Relaxed structures: Pm-3m Pd3Sn(100) on Fm-3m TiC(100)

5 cells of Pd3Sn(100) on 8 of TiC(100), with [02-1] along [001]; the film is strained by −3.1% and −3.1% in the plane and +3.5% along its normal. The learned potential PET-MAD placed the film on the substrate, for up to three pairs of terminations. DFT then relaxed up to 6 Å on each side of the interface, with the rest of the substrate held and the rest of the film rigid, and the same atoms of each slab alone.

The interface (48 C, 45 Pd, 15 Sn and 48 Ti atoms), relaxed in r2SCAN+rVV10:
156
Lattice="6.1178 6.1178 0 -6.1178 6.1178 0 0 0 38.4" pbc="T T F"
C -0.001 0 7.568
C -3.06 3.059 7.568
C -0.001 3.059 7.568
C 3.058 3.059 7.568
C -3.06 6.118 7.568
C -0.001 6.118 7.568
C 3.058 6.118 7.568
C -0.001 9.177 7.568
Ti -1.531 1.53 7.669
Ti 1.528 1.53 7.669
Ti -4.59 4.589 7.669
Ti -1.531 4.589 7.669
Ti 1.528 4.589 7.669
Ti 4.587 4.589 7.669
Ti -1.531 7.648 7.669
Ti 1.528 7.648 7.669
C 1.528 1.529 9.741
C -1.531 4.588 9.741
C 1.528 4.588 9.741
C 4.587 4.588 9.741
C -1.531 7.647 9.741
C 1.528 7.647 9.741
C 4.587 7.647 9.741
C 1.528 10.706 9.741
Ti -0.001 0.002 9.758
Ti -3.06 3.061 9.758
Ti -0.001 3.061 9.758
Ti 3.058 3.061 9.758
Ti -3.06 6.12 9.758
Ti -0.001 6.12 9.758
Ti 3.058 6.12 9.758
Ti -0.001 9.178 9.758
C 0 -0.001 11.895
Ti -1.53 1.532 11.902
Ti 1.528 1.532 11.902
C -3.059 3.058 11.895
C 0 3.058 11.895
C 3.059 3.058 11.895
Ti -4.589 4.591 11.902
Ti -1.53 4.591 11.902
Ti 1.528 4.591 11.902
Ti 4.587 4.591 11.902
C -3.059 6.117 11.895
C 0 6.117 11.895
C 3.058 6.117 11.895
Ti -1.53 7.65 11.902
Ti 1.528 7.649 11.902
C 0 9.176 11.895
Ti -0.001 0.001 14.052
C -1.531 1.53 14.067
C 1.528 1.53 14.067
Ti -3.059 3.059 14.052
Ti -0.001 3.059 14.057
Ti 3.057 3.059 14.052
C -4.591 4.591 14.068
C -1.53 4.589 14.067
C 1.529 4.588 14.067
C 4.585 4.587 14.068
Ti -3.06 6.118 14.055
Ti -0.001 6.117 14.052
Ti 3.058 6.118 14.055
C -1.529 7.646 14.068
C 1.531 7.649 14.068
Ti -0.001 9.177 14.056
Ti -1.524 1.525 16.2
Ti 1.532 1.535 16.2
C -3.062 3.062 16.21
C -0.001 3.058 16.22
Ti -1.534 4.581 16.2
Ti 1.522 4.591 16.2
C -3.06 6.117 16.227
C 0.002 6.119 16.21
C 3.058 6.117 16.227
C 6.113 6.115 16.21
Ti -1.524 7.643 16.197
Ti 1.532 7.653 16.197
C -3.058 9.172 16.21
C -0.001 9.176 16.22
Ti -1.535 10.699 16.197
Ti 1.522 10.709 16.197
Ti -3.066 3.069 18.276
Ti -0.002 3.057 18.314
Ti -3.06 6.117 18.312
Ti 0.01 6.121 18.276
Ti 3.058 6.117 18.312
Ti 6.107 6.112 18.275
Ti -3.056 9.165 18.275
Ti -0.002 9.175 18.306
C 1.543 1.542 18.408
C -1.546 4.572 18.41
C 1.513 4.601 18.409
C -1.507 7.629 18.412
C 4.602 7.631 18.409
C 1.545 7.669 18.411
C -1.547 10.681 18.413
C 1.505 10.721 18.412
Pd -0.788 1.293 20.459
Pd 1.756 2.265 20.457
Pd -1.761 3.835 20.46
Pd 0.782 4.81 20.458
Pd -0.765 7.361 20.462
Pd 1.803 8.407 20.461
Pd -1.812 9.927 20.463
Pd 0.754 10.976 20.461
Pd -3.064 6.106 20.902
Pd 3.056 6.109 20.903
Pd -0.003 3.049 22.621
Sn 2.42 4.246 22.648
Sn -1.201 5.472 22.648
Sn -4.925 6.744 22.648
Sn 3.691 7.971 22.648
Sn -0.005 9.166 22.561
Pd -3.711 4.127 22.651
Pd 5.036 5.462 22.651
Pd 1.075 6.753 22.652
Pd -2.419 8.087 22.652
Pd -3.063 6.107 24.61
Pd 3.055 6.107 24.609
Pd -0.632 1.218 24.714
Pd 1.826 2.421 24.715
Pd -1.835 3.676 24.713
Pd 0.623 4.879 24.714
Pd -0.637 7.336 24.727
Pd 1.826 8.534 24.728
Pd -1.834 9.798 24.727
Pd 0.627 10.996 24.728
Sn 2.443 4.271 26.743
Sn -1.227 5.495 26.743
Sn -4.898 6.718 26.743
Sn 3.667 7.942 26.743
Sn -0.004 9.165 26.743
Pd -0.005 3.049 26.771
Pd -3.676 4.272 26.771
Pd 4.889 5.496 26.771
Pd 1.219 6.72 26.771
Pd -2.452 7.943 26.771
Pd -0.614 1.212 28.828
Pd 1.834 2.437 28.827
Pd -1.837 3.66 28.827
Pd 0.61 4.883 28.828
Pd -3.061 6.106 28.828
Pd 3.057 6.107 28.827
Pd -0.613 7.331 28.827
Pd 1.833 8.553 28.828
Pd -1.837 9.777 28.828
Pd 0.61 11.002 28.827
Sn 2.445 4.272 30.837
Sn -1.225 5.496 30.837
Sn -4.896 6.719 30.837
Sn 3.669 7.943 30.837
Sn -0.002 9.166 30.837
Pd -0.002 3.05 30.87
Pd -3.672 4.274 30.87
Pd 4.893 5.497 30.87
Pd 1.222 6.721 30.87
Pd -2.449 7.944 30.87

The strained slab of Pm-3m Pd3Sn(100) alone (45 Pd and 15 Sn atoms), relaxed in r2SCAN+rVV10:
60
Lattice="6.1178 6.1178 0 -6.1178 6.1178 0 0 0 24" pbc="T T F"
Pd -0.616 1.206 6.872
Pd 1.831 2.43 6.872
Pd -1.839 3.653 6.872
Pd 0.608 4.877 6.872
Pd -3.063 6.1 6.872
Pd 3.055 6.1 6.872
Pd -0.616 7.324 6.872
Pd 1.831 8.547 6.872
Pd -1.84 9.771 6.872
Pd 0.608 10.995 6.872
Sn 2.443 4.265 8.82
Sn -1.227 5.488 8.82
Sn -4.898 6.712 8.82
Sn 3.667 7.935 8.82
Sn -0.004 9.159 8.82
Pd -0.004 3.041 8.906
Pd -3.674 4.265 8.906
Pd 4.891 5.488 8.906
Pd 1.22 6.712 8.906
Pd -2.451 7.935 8.906
Pd -0.615 1.206 10.936
Pd 1.832 2.429 10.936
Pd -1.839 3.653 10.936
Pd 0.608 4.876 10.936
Pd -3.062 6.1 10.936
Pd 3.055 6.1 10.936
Pd -0.616 7.323 10.936
Pd 1.832 8.547 10.936
Pd -1.839 9.771 10.936
Pd 0.608 10.994 10.936
Pd -0.004 3.041 13
Pd -3.675 4.265 13
Sn 2.444 4.263 12.973
Sn -1.226 5.487 12.973
Pd 4.89 5.488 13
Sn -4.897 6.711 12.973
Pd 1.22 6.712 13
Pd -2.451 7.935 13
Sn 3.668 7.934 12.973
Sn -0.003 9.158 12.973
Pd -0.613 1.204 15.057
Pd 1.835 2.429 15.056
Pd -1.836 3.652 15.056
Pd 0.611 4.875 15.057
Pd -3.06 6.099 15.057
Pd 3.058 6.099 15.056
Pd -0.612 7.323 15.056
Pd 1.834 8.546 15.057
Pd -1.836 9.769 15.057
Pd 0.611 10.994 15.056
Pd -0.001 3.042 17.1
Pd -3.671 4.266 17.1
Sn 2.446 4.264 17.066
Sn -1.224 5.488 17.066
Pd 4.894 5.489 17.1
Sn -4.895 6.711 17.066
Pd 1.223 6.713 17.1
Pd -2.448 7.937 17.1
Sn 3.67 7.935 17.066
Sn -0.001 9.159 17.066

The interface (48 C, 45 Pd, 15 Sn and 48 Ti atoms), relaxed in r2SCAN+rVV10:
156
Lattice="6.1178 6.1178 0 -6.1178 6.1178 0 0 0 38.4" pbc="T T F"
C -0.001 0 7.491
C -3.06 3.059 7.491
C -0.001 3.059 7.491
C 3.058 3.059 7.491
C -3.06 6.118 7.491
C -0.001 6.118 7.491
C 3.058 6.118 7.491
C -0.001 9.177 7.491
Ti -1.531 1.53 7.592
Ti 1.528 1.53 7.592
Ti -4.59 4.589 7.592
Ti -1.531 4.589 7.592
Ti 1.528 4.589 7.592
Ti 4.587 4.589 7.592
Ti -1.531 7.648 7.592
Ti 1.528 7.648 7.592
Ti -0.001 0.002 9.681
C 1.528 1.529 9.664
Ti -3.06 3.061 9.681
Ti -0.001 3.061 9.681
Ti 3.058 3.061 9.681
C -1.531 4.588 9.664
C 1.528 4.588 9.664
C 4.587 4.588 9.664
Ti -3.06 6.12 9.681
Ti -0.001 6.12 9.681
Ti 3.058 6.12 9.681
C -1.531 7.647 9.664
C 1.528 7.647 9.664
C 4.587 7.647 9.664
Ti -0.001 9.178 9.681
C 1.528 10.706 9.664
C 0 -0.001 11.817
Ti -1.53 1.532 11.825
Ti 1.528 1.532 11.825
C -3.059 3.058 11.817
C 0 3.058 11.817
C 3.059 3.058 11.817
Ti -4.589 4.591 11.825
Ti -1.53 4.591 11.825
Ti 1.528 4.591 11.825
Ti 4.587 4.591 11.825
C -3.059 6.117 11.817
C 0 6.117 11.817
C 3.058 6.117 11.817
Ti -1.53 7.65 11.825
Ti 1.528 7.649 11.825
C 0 9.176 11.817
Ti -0.001 0 13.974
C 1.529 1.531 13.991
Ti -3.06 3.059 13.963
Ti 0.004 3.061 13.968
Ti 3.058 3.059 13.976
C -4.586 4.592 13.992
C -1.527 4.586 13.992
C 1.529 4.589 13.991
C 4.587 4.588 13.991
Ti -3.061 6.123 13.968
Ti -0.001 6.118 13.974
Ti 3.06 6.114 13.968
C -1.531 7.648 13.991
C 4.584 7.645 13.992
C 1.525 7.651 13.992
Ti -0.005 9.176 13.968
Ti 1.521 1.537 16.123
C -0.001 3.062 16.145
Ti -4.588 4.595 16.097
Ti -1.524 4.588 16.097
Ti 1.536 4.596 16.123
C -3.062 6.118 16.145
C 3.06 6.118 16.145
Ti -1.538 7.64 16.123
Ti 1.522 7.649 16.097
Ti 4.586 7.641 16.097
C -0.001 9.174 16.145
Ti -1.523 10.699 16.123
C -0.001 0 16.151
C -3.06 3.059 16.158
C 3.058 3.059 16.168
C -0.001 6.118 16.151
Ti -3.06 3.059 18.207
Ti -0.009 3.07 18.192
Ti 3.058 3.059 18.249
Ti -3.072 6.11 18.192
Ti -0.001 6.118 18.225
Ti 3.069 6.126 18.192
Ti 6.117 6.118 18.225
Ti 0.007 9.165 18.192
C 1.492 1.549 18.332
C 1.548 4.625 18.332
C -1.551 7.611 18.332
C -1.494 10.686 18.332
C -4.561 4.606 18.355
C -1.513 4.56 18.355
C 4.558 7.63 18.355
C 1.51 7.676 18.356
Pd 0.862 1.744 20.466
Pd 1.742 5.25 20.466
Pd -1.75 6.981 20.466
Pd -0.871 10.489 20.466
Sn -0.774 4.35 20.75
Sn -4.358 5.346 20.75
Sn 4.348 6.886 20.75
Sn 0.764 7.88 20.751
Pd 3.053 9.175 21.009
Sn 3.055 3.056 21.157
Pd -0.005 6.114 22.678
Pd 6.112 6.116 22.678
Pd -1.173 2.422 22.819
Pd 1.168 3.669 22.835
Pd -2.43 4.948 22.819
Pd 3.667 4.942 22.836
Pd -3.677 7.289 22.835
Pd 2.419 7.281 22.819
Pd -1.178 8.56 22.836
Pd 1.161 9.809 22.819
Pd 0.605 1.803 24.846
Pd 1.8 5.503 24.846
Pd -1.811 6.726 24.846
Pd 3.053 9.174 24.822
Pd -0.617 10.427 24.846
Sn 3.053 3.056 24.887
Sn -0.629 4.283 24.912
Sn -4.291 5.491 24.912
Sn 4.28 6.739 24.912
Sn 0.618 7.947 24.912
Pd -1.229 2.444 26.929
Pd 1.217 3.667 26.93
Pd -2.453 4.891 26.93
Pd 3.665 4.891 26.929
Pd -0.006 6.114 26.929
Pd 6.112 6.115 26.93
Pd -3.676 7.338 26.929
Pd 2.441 7.338 26.93
Pd -1.23 8.562 26.93
Pd 1.218 9.785 26.929
Pd 0.607 1.833 28.96
Sn 3.055 3.057 29.031
Sn -0.615 4.28 29.031
Sn -4.286 5.504 29.031
Pd 1.831 5.503 28.96
Pd -1.84 6.727 28.96
Sn 4.279 6.727 29.031
Sn 0.608 7.951 29.031
Pd 3.054 9.174 28.96
Pd -0.616 10.397 28.96
Pd -1.23 2.445 30.971
Pd 1.218 3.669 30.971
Pd -2.452 4.893 30.971
Pd 3.665 4.892 30.971
Pd -0.006 6.116 30.971
Pd 6.113 6.116 30.971
Pd -3.677 7.339 30.971
Pd 2.442 7.34 30.971
Pd -1.229 8.563 30.971
Pd 1.218 9.786 30.971

The strained slab of Pm-3m Pd3Sn(100) alone (45 Pd and 15 Sn atoms), relaxed in r2SCAN+rVV10:
60
Lattice="6.1178 6.1178 0 -6.1178 6.1178 0 0 0 24" pbc="T T F"
Pd 0.605 1.828 6.831
Pd 1.828 5.499 6.831
Pd -1.842 6.722 6.831
Pd 3.052 9.169 6.831
Pd -0.619 10.393 6.831
Sn 3.052 3.051 6.961
Sn -0.619 4.275 6.961
Sn -4.29 5.499 6.961
Sn 4.276 6.722 6.961
Sn 0.605 7.946 6.961
Pd -1.231 2.44 8.913
Pd 1.217 3.663 8.913
Pd -2.454 4.887 8.913
Pd 3.664 4.887 8.913
Pd -0.007 6.11 8.913
Pd 6.111 6.11 8.913
Pd -3.678 7.334 8.913
Pd 2.44 7.334 8.913
Pd -1.23 8.557 8.913
Pd 1.217 9.781 8.913
Pd 0.605 1.828 10.941
Pd 1.828 5.498 10.941
Pd -1.842 6.722 10.941
Pd 3.052 9.169 10.941
Pd -0.619 10.393 10.941
Sn 3.052 3.051 11.075
Sn -0.619 4.275 11.075
Sn -4.289 5.498 11.075
Sn 4.276 6.722 11.075
Sn 0.605 7.946 11.075
Pd -1.23 2.439 13.059
Pd 1.216 3.663 13.06
Pd -2.454 4.886 13.06
Pd 3.664 4.886 13.059
Pd -0.007 6.11 13.059
Pd 6.111 6.11 13.06
Pd -3.678 7.333 13.059
Pd 2.44 7.333 13.06
Pd -1.231 8.557 13.06
Pd 1.217 9.78 13.059
Pd 0.606 1.828 15.09
Pd 1.83 5.498 15.09
Pd -1.841 6.722 15.09
Pd 3.053 9.169 15.09
Pd -0.618 10.393 15.09
Sn -0.617 4.275 15.162
Sn -4.287 5.499 15.162
Sn 4.278 6.723 15.162
Sn 0.607 7.946 15.162
Sn -3.064 9.17 15.162
Pd -1.231 2.44 17.101
Pd 1.217 3.664 17.101
Pd -2.453 4.888 17.101
Pd 3.664 4.887 17.101
Pd -0.007 6.111 17.101
Pd 6.112 6.112 17.101
Pd -3.678 7.334 17.101
Pd 2.441 7.335 17.101
Pd -1.23 8.559 17.101
Pd 1.216 9.781 17.101
